Relaxed surfaces of ScP (Fm-3m)

Miller indices refer to the conventional cell with roughly a = 5.3 Å. A slab's termination, or an adsorbate's site, needn't be the most stable one. Unless it was free, the lattice is the bulk crystal's, which may come from another functional.

A (100) slab (3 P and 3 Sc atoms), relaxed in r2SCAN:
6
Lattice="3.7606 0 0 0 3.7606 0 0 0 20.2183" pbc="T T F"
P 1.88 1.88 7.39
Sc 0 0 7.539
P 0 0 10.109
Sc 1.88 1.88 10.109
Sc 0 0 12.679
P 1.88 1.88 12.828

A (100) slab with H added as an adsorbate (1 H, 6 P and 6 Sc atoms), relaxed in r2SCAN with the first 8 atoms held:
13
Lattice="3.7606 3.7606 0 -3.7606 3.7606 0 0 0 20.2183" pbc="T T F"
P -1.88 1.88 6.14
P 1.88 1.88 6.14
Sc 0 0 6.289
Sc 0 3.761 6.289
P 0 0 8.859
Sc -1.88 1.88 8.859
Sc 1.88 1.88 8.859
P 0 3.761 8.859
Sc -0.079 3.731 11.391
Sc 3.682 3.791 11.391
P 1.82 1.88 11.634
P 1.72 5.641 11.616
H -0.937 1.88 12.582

A (100) slab with H added as an adsorbate (1 H, 6 P and 6 Sc atoms), relaxed in r2SCAN with the first 8 atoms held:
13
Lattice="3.7606 3.7606 0 -3.7606 3.7606 0 0 0 20.2183" pbc="T T F"
P -1.88 1.88 6.14
P 1.88 1.88 6.14
Sc 0 0 6.289
Sc 0 3.761 6.289
P 0 0 8.859
Sc -1.88 1.88 8.859
Sc 1.88 1.88 8.859
P 0 3.761 8.859
Sc -0.064 3.697 11.371
Sc 3.694 3.694 11.399
P 1.792 1.792 11.648
P 1.817 5.578 11.645
H 2.348 2.348 12.855

A (100) slab with CO added as an adsorbate (1 C, 1 O, 6 P and 6 Sc atoms), relaxed in r2SCAN with the first 8 atoms held:
14
Lattice="3.7606 3.7606 0 -3.7606 3.7606 0 0 0 20.2183" pbc="T T F"
P -1.88 1.88 6.14
P 1.88 1.88 6.14
Sc 0 0 6.289
Sc 0 3.761 6.289
P 0 0 8.859
Sc -1.88 1.88 8.859
Sc 1.88 1.88 8.859
P 0 3.761 8.859
Sc 0 3.76 11.423
Sc -3.76 3.76 11.47
P -1.88 1.88 11.587
P -1.88 5.64 11.587
C 3.751 3.76 13.836
O 3.743 3.761 14.965

A (100) slab with CO added as an adsorbate (1 C, 1 O, 6 P and 6 Sc atoms), relaxed in r2SCAN with the first 8 atoms held:
14
Lattice="3.7606 3.7606 0 -3.7606 3.7606 0 0 0 20.2183" pbc="T T F"
P -1.88 1.88 6.14
P 1.88 1.88 6.14
Sc 0 0 6.289
Sc 0 3.761 6.289
P 0 0 8.859
Sc -1.88 1.88 8.859
Sc 1.88 1.88 8.859
P 0 3.761 8.859
Sc 0 3.76 11.411
Sc 0 0 11.462
P -1.88 1.88 11.573
P 1.88 1.88 11.573
O 0 7.514 14.009
C 0 7.496 15.138
